Relaxed structures: ZrS2 on WTeS

In the stack, the two sheets are strained by up to about 3% to share a cell.

The stack (S23Te9W9Zr7), relaxed in r2SCAN+rVV10:
48
Lattice="9.8921 0 0 -4.946 8.5668 0 0 0 23.6036" pbc="T T F"
Te 0 1.903 6.978
Te 3.298 1.904 6.979
Te 6.595 1.903 6.979
Te -1.649 4.759 6.978
Te 1.649 4.759 6.977
Te 4.946 4.759 6.979
Te -3.298 7.615 6.979
Te 0 7.615 6.978
Te 3.297 7.615 6.979
W 0 -0.001 8.899
W 3.296 0.001 8.898
W 6.594 0 8.898
W 1.65 2.856 8.896
W 4.947 2.856 8.899
W 8.244 2.853 8.897
W -3.298 5.711 8.898
W -0.001 5.712 8.894
W 3.299 5.713 8.897
S 0.005 1.904 10.391
S 3.299 1.906 10.395
S 6.595 1.902 10.396
S -1.648 4.755 10.386
S 1.648 4.762 10.384
S 4.946 4.76 10.396
S -3.297 7.613 10.396
S -0.004 7.614 10.39
S 3.295 7.617 10.395
S 2.43 0.576 13.743
S 8.786 1.802 13.747
S 5.255 3.025 13.742
S -1.811 5.479 13.75
S 4.55 6.697 13.741
S 1.02 7.921 13.747
S 1.723 4.245 13.752
Zr 0.31 0.17 15.159
Zr 6.669 1.393 15.159
Zr 3.137 2.618 15.159
Zr -0.396 3.841 15.161
Zr 5.964 5.065 15.159
Zr 2.429 6.29 15.16
Zr -1.105 7.514 15.16
S 4.548 0.987 16.579
S 1.015 2.208 16.579
S 7.377 3.432 16.579
S 3.844 4.658 16.579
S 0.311 5.882 16.579
S -3.224 7.105 16.58
S 3.138 8.33 16.58
